Relaxed crystal structures

MnAl3N4 (Pm), relaxed in r2SCAN:
{"group": "Pm", "cell": {"a": 5.52, "b": 3.125, "c": 4.979, "beta": 90.1}, "sites": [["Mn", "1a", 0, 0, 0], ["Al", "1b", 0.4959, 0.5, 0.0189], ["Al", "1a", 0.335, 0, 0.5154], ["Al", "1b", 0.8282, 0.5, 0.5107], ["N", "1a", 0.0012, 0, 0.4122], ["N", "1b", 0.4991, 0.5, 0.3972], ["N", "1a", 0.3477, 0, 0.8949], ["N", "1b", 0.816, 0.5, 0.8939]]}

MnAl4N5 (I-4), relaxed in r2SCAN:
{"group": "I-4", "cell": {"a": 7.108, "c": 4.23}, "sites": [["Mn", "2a", 0, 0, 0], ["Al", "8g", 0.1995, 0.4028, -0.0018], ["N", "2d", 0, 0.5, 0.75], ["N", "8g", 0.1058, 0.2078, 0.2524]]}

MnAl3N4 (Cm), relaxed in r2SCAN:
{"group": "Im", "cell": {"a": 5.469, "b": 3.116, "c": 10.101, "beta": 90.15}, "sites": [["Mn", "2a", 0, 0, 0.003], ["Al", "2a", 0.5031, 0.5, 0.0051], ["Al", "2a", 0.3402, 0, 0.2509], ["Al", "2a", 0.8399, 0.5, 0.2563], ["N", "2a", 0.0074, 0, 0.2011], ["N", "2a", 0.5093, 0.5, 0.1943], ["N", "2a", 0.3487, 0, 0.9443], ["N", "2a", 0.8273, 0.5, 0.9399]]}

MnAl3N4 (P3m1), relaxed in r2SCAN:
{"group": "P3m1", "cell": {"a": 3.109, "c": 10.206}, "sites": [["Mn", "1a", 0, 0, 0], ["N", "1a", 0, 0, 0.1984], ["Al", "1b", "1/3", "2/3", 0.2537], ["N", "1b", "1/3", "2/3", 0.441], ["Al", "1a", 0, 0, 0.4969], ["N", "1a", 0, 0, 0.6841], ["Al", "1b", "1/3", "2/3", 0.7404], ["N", "1b", "1/3", "2/3", 0.9282]]}

MnAl3N4 (Cm), relaxed in r2SCAN:
{"group": "Cm", "cell": {"a": 5.438, "b": 2.997, "c": 10.164, "beta": 92.99}, "sites": [["Mn", "2a", 0, 0, 0], ["Al", "2a", 0.2717, 0, 0.2373], ["Al", "2a", 0.3149, 0, 0.7319], ["Al", "2a", 0.6227, 0, 0.4848], ["N", "2a", 0.2886, 0, 0.4222], ["N", "2a", 0.3323, 0, 0.9167], ["N", "2a", 0.5901, 0, 0.1716], ["N", "2a", 0.6372, 0, 0.6697]]}

MnAl3N4 (P-4m2), relaxed in r2SCAN:
{"group": "P-4m2", "cell": {"a": 3.087, "c": 8.982}, "sites": [["Mn", "1a", 0, 0, 0], ["Al", "2f", 0.5, 0.5, 0.2567], ["Al", "1d", 0, 0, 0.5], ["N", "2g", 0, 0.5, 0.1364], ["N", "2g", 0, 0.5, 0.6216]]}
